Relaxed structures: amorphous La70Ti18Zr12 oxide

A learned potential made each cell by melting and quenching, and DFT then relaxed it at 0 K.

A cell of the glass, with its volume free (La26O61Ti7Zr4), relaxed in r2SCAN+rVV10:
98
Lattice="11.3864 0 0 0 11.3864 0 0 0 11.3864" pbc="T T T"
O 6.666 9.275 0.029
O 3.809 7.231 0.19
La 2.124 0.197 0.274
O 4.897 0.128 0.883
O 9.01 8.072 0.946
O 11.315 1.056 1.132
La 3.274 5.17 1.207
La 4.479 9.31 1.227
O 11.165 3.784 1.342
O 8.305 4.659 1.28
La 10.292 5.928 1.412
O 8.071 10.969 1.446
O 5.407 4.336 1.507
O 1.127 6.868 1.58
Ti 7.625 9.012 1.618
La 8.993 2.303 1.691
La 10.395 10.324 1.834
La 4.805 2.127 2.116
O 6.214 8.075 2.428
O 2.665 0.816 2.652
O 2.513 8.912 2.682
O 2.753 3.643 2.845
La 6.645 5.701 2.982
O 7.091 1.96 3.123
La 0.85 2.271 3.068
Ti 1.087 7.806 3.242
O 4.289 5.977 3.38
O 8.439 9.241 3.38
O 10.846 6.643 3.624
O 9.914 0.435 3.724
O 9.343 3.34 3.722
O 11.347 9.283 3.75
O 4.822 10.556 3.933
La 7.258 11.114 4.138
La 4.228 8.148 4.273
Zr 3.281 0.319 4.587
O 2.027 7.058 4.633
Ti 7.746 2.943 4.719
O 4.196 2.054 4.777
O 8.414 6.042 4.807
O 6.314 4.095 4.915
La 3.343 4.458 4.874
O 1.203 0.555 4.968
O 1.1 3.406 5.146
La 10.554 4.785 5.122
La 9.378 8.051 5.149
Zr 10.854 10.983 5.331
O 6.03 7.331 5.484
O 7.389 1.491 5.762
O 8.715 10.382 6.013
O 8.775 3.689 6.226
O 11.194 9.316 6.479
O 3.789 8.519 6.593
O 3.24 0.401 6.696
O 5.994 10.08 6.737
La 7.226 5.409 6.845
La 1.551 7.576 6.92
O 10.724 0.751 7.047
O 10.725 6.368 7.007
La 5.371 1.685 7.14
La 1.359 2.045 7.124
O 2.148 5.129 7.062
Ti 5.621 8.119 7.087
O 7.642 8.158 7.508
Ti 7.689 10.139 7.504
O 5.345 6.364 7.859
La 8.793 2.197 7.994
O 6.628 3.317 8.219
O 7.173 0.423 8.32
O 3.339 3.077 8.341
O 10.901 3.404 8.328
La 3.577 10.231 8.475
O 1.491 9.128 8.639
Zr 10.65 5.415 8.737
Ti 2.695 4.914 8.78
La 11.08 10.459 8.85
O 8.687 5.335 8.948
O 2.831 6.788 9.008
O 5.303 8.697 9.02
O 8.766 9.973 9.14
O 4.495 0.901 9.372
O 1.111 0.905 9.478
O 1.198 4.788 9.828
Zr 4.824 6.89 9.824
La 8.336 7.816 9.941
Ti 4.182 2.615 10.085
O 4.261 4.709 10.098
O 10.664 6.818 10.23
O 8.974 2.34 10.564
La 0.09 2.709 10.648
O 6.597 6.483 10.626
La 6.705 0.162 10.704
La 7.077 4.241 10.659
La 1.51 7.944 10.796
O 3.099 9.767 10.783
O 5.759 2.384 11.077
O 0.265 9.878 11.247
O 2.926 2.533 11.38

A cell of the glass, with its volume free (La26O61Ti6Zr5), relaxed in r2SCAN+rVV10:
98
Lattice="11.4777 0 0 0 11.4777 0 0 0 11.4777" pbc="T T T"
O 5.047 4.044 0.195
La 7.682 7.654 0.213
O 10.722 4.733 0.306
La 0.605 6.851 0.345
O 7.627 5.094 0.753
O 3.641 10.942 0.793
La 4.085 8.754 0.935
La 5.041 1.588 0.979
La 8.486 2.857 1.036
O 3.014 6.155 1.069
O 8.188 9.865 1.144
La 10.718 9.939 1.109
O 10.907 2.099 1.209
O 9.934 7.605 1.247
O 1.819 3.673 1.346
La 1.808 1.038 1.706
Ti 11.413 3.921 1.723
O 5.753 7.062 1.726
Zr 5.846 4.947 1.845
O 1.526 8.406 2.003
O 6.514 3.113 2.35
Ti 2.589 5.079 2.393
O 7.981 0.938 2.632
O 0.53 5.576 2.585
O 5.633 9.406 2.933
O 0.217 11.258 2.877
O 9.98 3.904 2.995
Zr 7.659 10.401 3.035
O 3.953 1.412 3.096
O 4.152 4.457 3.092
La 9.455 6.388 3.082
Ti 6.209 7.649 3.539
O 7.036 5.791 3.646
Ti 1.476 7.719 3.683
La 10.07 1.455 3.833
O 1.124 2.66 3.786
O 7.896 8.329 3.827
O 2.383 6.102 4.089
O 9.32 10.563 4.149
O 11.226 7.873 4.311
La 6.4 1.967 4.371
Zr 2.916 2.015 4.691
O 2.311 8.964 4.658
O 6.615 11.086 4.776
O 5.166 7.591 4.984
La 0.243 10.309 5.104
La 0.425 4.449 5.201
La 4.381 10.248 5.268
O 2.16 0.36 5.408
O 8.376 2.696 5.392
O 9.841 5.867 5.443
O 4.618 1.365 5.766
La 3.903 5.721 5.85
O 10.76 0.846 5.931
O 5.547 3.976 5.949
La 7.643 4.934 5.922
O 2.591 3.491 6.111
Ti 10.709 7.234 6.33
La 7.859 9.713 6.292
O 0.887 6.572 6.486
O 10.27 9.032 6.592
O 7.529 7.328 7.04
O 11.117 3.462 7.118
O 5.569 9.776 7.154
La 1.155 1.555 7.454
La 9.036 1.814 7.539
Zr 4.8 2.563 7.481
O 3.699 7.041 7.663
O 6.648 2.282 8.129
O 1.361 10.197 8.123
O 8.395 11.076 8.079
O 8.447 4.942 8.238
O 10.296 6.904 8.181
O 3.386 1.441 8.394
Ti 8.356 6.884 8.545
La 1.767 7.808 8.566
O 10.885 0.767 8.691
O 4.624 4.143 8.755
La 5.338 8.17 8.773
La 10.552 9.912 8.89
La 10.837 4.606 9.129
O 8.518 8.503 9.532
O 0.845 2.784 9.722
O 6.886 6.47 9.71
La 6.732 4.041 9.841
O 1.318 5.802 9.817
La 2.764 11.164 9.986
O 9.384 2.779 10.073
O 3.349 8.766 10.056
La 2.913 3.958 10.436
La 7.498 10.993 10.353
Zr 10.953 1.498 10.572
O 0.177 8.737 10.615
O 5.997 9.189 10.896
O 9.697 11.294 10.888
O 6.929 1.657 11.159
O 3.187 1.835 11.235
O 0.855 0.077 11.282

A cell of the glass, with its volume free (La26O61Ti7Zr4), relaxed in r2SCAN+rVV10:
98
Lattice="11.448 0 0 0 11.448 0 0 0 11.448" pbc="T T T"
Zr 5.281 2.288 0.003
Zr 7.075 11.11 0.04
La 10.954 11.34 0.087
O 0.557 3.572 0.33
O 5.17 0.325 0.464
O 1.524 9.855 0.467
O 4.168 7.335 0.606
La 9.269 7.666 0.611
Ti 7.78 4.255 0.753
La 1.764 7.483 0.815
O 7.457 9.342 0.919
O 3.489 2.821 0.987
La 4.539 5.141 1.241
O 6.963 6.001 1.456
O 6.198 3.19 1.69
O 10.393 9.578 1.678
O 7.755 0.621 1.791
O 11.054 6.509 1.81
La 5.787 8.155 2.007
O 4.029 10.073 2.022
O 11.447 0.786 2.217
O 2.541 5.625 2.331
O 8.594 3.893 2.444
La 0.6 4.471 2.507
La 1.462 10.502 2.742
O 8.611 7.839 2.992
O 1.617 8.293 3.13
La 8.671 10.337 3.08
Zr 7.252 2.206 3.179
Ti 4.688 10.876 3.467
O 5.529 1.127 3.674
La 7.796 5.778 3.7
O 5.223 6.469 3.715
O 6.376 9.82 3.783
La 10.836 7.7 3.883
O 3.058 0.258 4.062
O 1.234 3.064 4.309
La 11.032 1.427 4.449
O 8.66 1.416 4.451
La 3.612 2.531 4.505
La 2.942 6.961 4.483
O 10.661 10.214 4.513
O 6.691 3.633 4.613
O 0.871 5.967 4.561
O 4.161 9.472 4.701
O 9.699 6.053 5.262
O 7.253 7.562 5.532
Ti 5.957 8.878 5.485
O 3.548 4.536 5.751
O 0.815 0.127 6.057
La 5.6 5.569 6.057
O 1.193 8.861 6.325
Ti 11.219 9.953 6.291
La 2.993 10.641 6.35
La 0.299 4.805 6.366
O 4.691 7.775 6.413
O 10.658 2.706 6.521
La 8.186 2.849 6.522
O 3.642 1.548 6.675
O 9.827 8.562 6.692
O 7.788 5.24 6.813
Ti 8.862 6.832 6.84
O 6.216 10.034 6.835
O 5.942 3.287 7.654
O 1.904 5.955 7.821
O 8.094 0.932 8.004
La 3.671 3.646 8.016
O 10.249 6.103 7.958
La 0.463 1.302 8.141
O 10.942 10.513 8.072
La 5.653 0.763 8.215
O 7.617 7.509 8.299
O 3.81 10.545 8.504
O 4.641 5.982 8.618
La 5.127 8.416 8.638
La 8.575 9.843 8.562
La 0.226 7.939 8.686
O 8.708 3.481 8.778
O 1.37 3.298 8.906
La 7.095 5.207 9.143
Ti 2.746 6.225 9.388
O 2.839 8.054 9.617
Ti 8.621 1.833 9.7
O 10.478 1.801 9.809
O 4.029 2.01 9.828
O 6.367 10.142 9.755
La 10.627 4.388 10.066
O 10.051 8.717 10.086
O 6.754 1.475 10.23
O 0.87 6.373 10.308
O 1.588 0.855 10.493
O 3.119 4.738 10.501
O 8.828 11.367 10.482
La 3.321 10.728 10.81
Zr 2.149 2.831 10.872
O 6.121 4.178 10.937
O 8.732 5.481 10.993
O 8.65 2.896 11.34

A cell of the glass, with its volume free (La26O63Ti7Zr5), relaxed in r2SCAN+rVV10:
101
Lattice="11.5663 0 0 0 11.5663 0 0 0 11.5663" pbc="T T T"
Ti 1.553 11.171 0.107
La 5.366 11.354 0.142
Zr 9.364 10.51 0.323
Ti 1.702 4.519 0.451
Ti 8.608 2.031 0.688
La 9.432 5.577 0.775
Zr 3.834 7.289 0.883
O 5.258 8.804 0.873
O 6.954 1.628 1.218
O 11.413 10.647 1.233
La 0.289 8.226 1.333
O 9.391 8.763 1.274
O 2.527 8.866 1.334
O 2.186 6.06 1.361
O 2.125 0.366 1.8
O 9.403 0.632 1.753
O 1.535 3.314 1.772
O 9.668 3.257 1.937
O 4.999 3.617 1.963
La 0.101 1.555 2.305
O 10.947 6.242 2.266
O 4.897 0.286 2.365
O 7.801 6.118 2.49
O 4.607 6.814 2.724
O 7.42 10.569 2.678
La 6.771 8.303 2.759
La 3.459 2.21 3.004
La 3.367 10.139 3.053
Zr 6.674 0.729 3.273
La 9.837 10.407 3.505
Ti 9.105 3.177 3.745
La 5.828 4.952 3.684
O 11.51 8.68 3.719
La 2.249 5.945 3.79
O 7.382 2.669 3.917
O 8.616 8.669 4.234
O 1.265 1.972 4.302
O 3.485 4.061 4.327
La 9.951 6.77 4.335
O 2.77 8.216 4.362
O 10.17 1.974 4.497
O 5.198 9.544 4.631
O 5.316 1.155 4.756
O 9.394 4.539 4.866
O 2.377 11.034 4.998
O 8.311 0.109 5.081
O 0.496 5.964 5.343
O 6.196 7.289 5.474
Ti 4.314 7.938 5.497
O 11.207 11.046 5.487
O 3.749 6.248 5.678
La 1.096 8.989 5.8
O 5.988 4.35 5.95
Zr 1.215 0.891 5.998
La 11.467 3.833 6.048
La 7.406 9.277 6.104
Ti 9.634 0.373 6.375
La 4.331 11.283 6.434
La 6.743 2.222 6.512
La 3.7 4.11 6.724
O 9.053 7.279 6.803
O 1.88 2.611 6.921
O 3.533 8.9 6.873
O 6.459 11.163 7.116
O 11.102 1.38 7.221
La 6.927 5.882 7.393
O 9.449 10.398 7.37
O 4.564 1.857 7.499
O 8.626 1.341 7.682
O 2.047 11.348 7.764
O 7.927 3.949 7.965
O 0.125 8.466 8.048
O 11.114 4.463 8.16
O 2.669 5.597 8.305
Zr 9.649 8.229 8.489
O 7.644 8.751 8.536
O 5.126 7.214 8.713
O 5.108 4.526 8.933
La 11.524 11.066 8.934
La 7.624 11.162 9.041
La 9.527 3.081 9.13
La 0.645 6.159 9.168
La 3.172 9.273 9.275
La 3.118 1.834 9.384
Ti 4.095 5.945 9.483
O 5.313 9.949 9.688
O 9.672 6.872 9.942
O 9.797 9.914 9.997
O 5.148 1.728 10.436
O 2.838 7.216 10.472
La 6.542 8.152 10.467
O 1.099 9.734 10.562
O 0.776 0.932 10.718
O 9.076 1.065 10.726
O 3.18 11.326 10.74
O 2.965 3.98 10.826
O 8.272 3.66 11.248
O 0.126 4.931 11.176
O 5.166 6.164 11.247
O 7.455 10.293 11.296
La 5.728 3.71 11.356

A cell of the glass, with its volume free (La26O61Ti7Zr4), relaxed in r2SCAN+rVV10:
98
Lattice="11.4789 0 0 0 11.4789 0 0 0 11.4789" pbc="T T T"
O 11.422 8.218 0.18
O 10.335 1.425 0.262
O 5.215 4.28 0.445
O 10.317 5.431 0.481
O 1.815 0.908 0.715
O 4.387 7 0.661
O 2.817 3.501 0.771
La 9.314 8.005 1.147
O 7.213 9.753 1.338
O 7.536 6.235 1.441
La 0.655 10.486 1.496
La 6.693 2.742 1.637
La 4.999 9.174 1.67
O 1.514 5.966 1.813
O 8.307 1.06 1.917
O 2.408 8.852 1.948
Ti 9.962 2.1 2.042
O 0.186 3.112 1.95
O 9.948 10.059 2.08
O 4.559 0.174 2.296
Zr 11.227 5.135 2.316
La 3.841 5.27 2.307
O 9.099 3.634 2.444
La 2.746 1.832 2.64
O 10.618 7.003 2.997
O 4.889 3.312 3.144
Ti 7.152 6.49 3.188
O 1.184 0.184 3.447
O 5.375 6.909 3.4
La 8.206 10.606 3.403
O 8.007 8.034 3.554
O 10.178 1.499 3.78
La 1.527 7.642 3.792
Ti 5.117 0.141 4.02
O 5.702 9.896 4.167
O 2.562 5.324 4.343
O 6.664 1.079 4.378
O 11.351 4.826 4.376
O 7.84 5.368 4.425
O 1.697 2.614 4.539
O 3.887 0.982 5.005
Zr 0.331 1.175 4.977
La 9.38 3.55 5.083
La 9.549 7.295 5.237
O 3.096 8.333 5.321
Ti 1.476 4.316 5.396
O 0.081 8.789 5.411
La 5.245 3.247 5.455
La 5.391 7.95 5.631
O 8.727 9.787 5.934
O 9.917 0.65 6.22
O 5.31 5.531 6.341
O 11.461 2.873 6.38
O 1.007 11.333 6.423
O 7.561 3.131 6.57
O 3.082 3.623 6.587
Zr 10.579 10.175 6.602
O 9.592 5.413 6.701
O 7.486 7.39 6.659
La 7.357 0.498 6.756
O 1.308 5.686 6.752
La 2.091 9.099 7.154
La 2.94 1.396 7.337
O 5.352 1.646 7.356
La 7.342 5.308 7.477
La 3.482 5.576 7.824
O 10.383 8.26 7.829
O 4.076 7.982 7.895
O 6.204 10.078 7.868
La 10.608 1.652 8.305
La 11.174 5.916 8.274
O 3.493 10.613 8.319
La 8.098 8.759 8.451
O 10.713 10.73 8.552
O 8.187 0.956 8.899
Ti 4.914 9.27 8.939
O 1.174 7.723 9.113
O 1.295 1.559 9.174
O 5.29 4.737 9.262
La 6.323 2.439 9.415
O 6.223 8.009 9.531
O 10.476 3.869 9.568
O 8.662 6.128 9.629
O 3.881 2.369 9.829
Zr 11.233 9.127 9.799
O 2.532 5.107 10.055
La 3.124 0.107 10.52
O 9.253 9.289 10.488
O 1.293 10.146 10.576
Ti 3.8 3.938 10.737
Ti 9.266 4.732 10.652
O 4.392 9.619 10.728
La 6.252 6.165 10.935
O 7.775 3.803 10.979
La 0.779 2.797 11.144
O 6.347 1.266 11.334
La 8.325 11.439 11.319
La 2.169 7.47 11.367

A cell of the glass, with its volume free (La26O61Ti6Zr5), relaxed in r2SCAN+rVV10:
98
Lattice="11.4144 0 0 0 11.4144 0 0 0 11.4144" pbc="T T T"
La 8.235 6.013 0.13
La 6.865 2.619 0.235
O 9.934 1.394 0.351
La 2.946 9.319 0.415
Ti 9.14 10.903 0.407
Zr 0.534 5.766 0.495
O 8.027 9.355 0.566
O 4.321 11.303 0.578
Zr 6.151 10.341 0.701
O 7.518 0.501 0.796
O 1.038 2.648 0.866
O 2.462 5.095 1.157
O 5.373 8.572 1.252
Zr 10.338 3.089 1.383
La 4.643 6.314 1.364
O 10.262 6.833 1.354
O 8.41 3.804 1.527
O 1.359 10.995 1.577
La 11.263 9.003 1.856
O 6.962 6.317 2.2
O 9.703 10.776 2.187
O 11.338 4.761 2.288
O 6.054 2.436 2.393
O 2.521 8.368 2.55
La 4.349 0.967 2.724
O 6.078 10.768 2.743
La 7.173 8.457 3.095
Ti 10.306 6.25 3.234
O 10.383 2.384 3.256
La 8.063 0.717 3.374
La 6.759 4.403 3.56
La 2.02 4.455 3.594
O 9.537 7.922 3.579
La 0.661 0.736 3.744
O 4.196 5.304 3.665
O 0.479 6.614 3.942
O 2.703 2.177 4.097
O 0.537 9.743 4.146
Ti 2.292 9.157 4.155
O 8.048 2.684 4.507
O 9.32 5.164 4.453
O 3.125 10.784 4.546
O 7.818 10.145 4.692
O 5.715 8.064 4.886
Ti 9.887 3.434 4.956
O 10.217 0.514 5.11
O 5.408 1.096 5.096
O 0.26 3.835 5.357
La 9.86 9.543 5.426
O 2.364 8.114 5.602
O 6.502 4.707 5.899
La 5.796 10.137 5.908
Zr 3.466 1.273 5.957
La 4.494 6.449 6.013
La 0.395 6.535 6.341
La 6.799 2.442 6.524
O 1.536 1.176 6.655
O 9.266 3.242 6.659
O 9.67 7.632 6.825
O 2.386 5.481 6.903
O 7.92 0.515 7.117
O 4.054 2.704 7.22
La 8.292 5.839 7.34
O 4.071 11.237 7.305
La 10.262 1.018 7.38
La 2.08 9.842 7.535
O 10.987 10.262 7.526
La 1.698 3.409 7.815
O 7.034 9.615 7.848
O 4.007 8.189 7.858
O 5.938 6.14 8.046
O 10.683 5.24 8.109
O 0.82 7.927 8.223
Ti 7.323 11.255 8.772
O 6.415 1.607 9.074
O 11.006 2.518 9.065
La 5.547 4.183 9.102
La 10.121 8.718 9.075
La 2.498 6.709 9.241
O 8.329 4.186 9.305
La 5.895 8.107 9.287
Ti 10.18 4.097 9.39
O 3.424 4.517 9.45
O 8.318 7.202 9.489
La 4.176 0.718 9.61
O 8.878 11.107 9.631
O 2.205 2.032 9.769
O 2.333 10.505 9.816
O 5.965 10.491 10.031
O 1.088 4.824 10.19
O 4.015 7.468 10.739
La 0.663 0.643 10.948
Zr 2.609 3.517 11.106
O 10.235 4.634 11.216
O 6.087 5.118 11.18
O 10.683 10.02 11.175
O 4.451 2.701 11.252
O 1.097 7.592 11.368
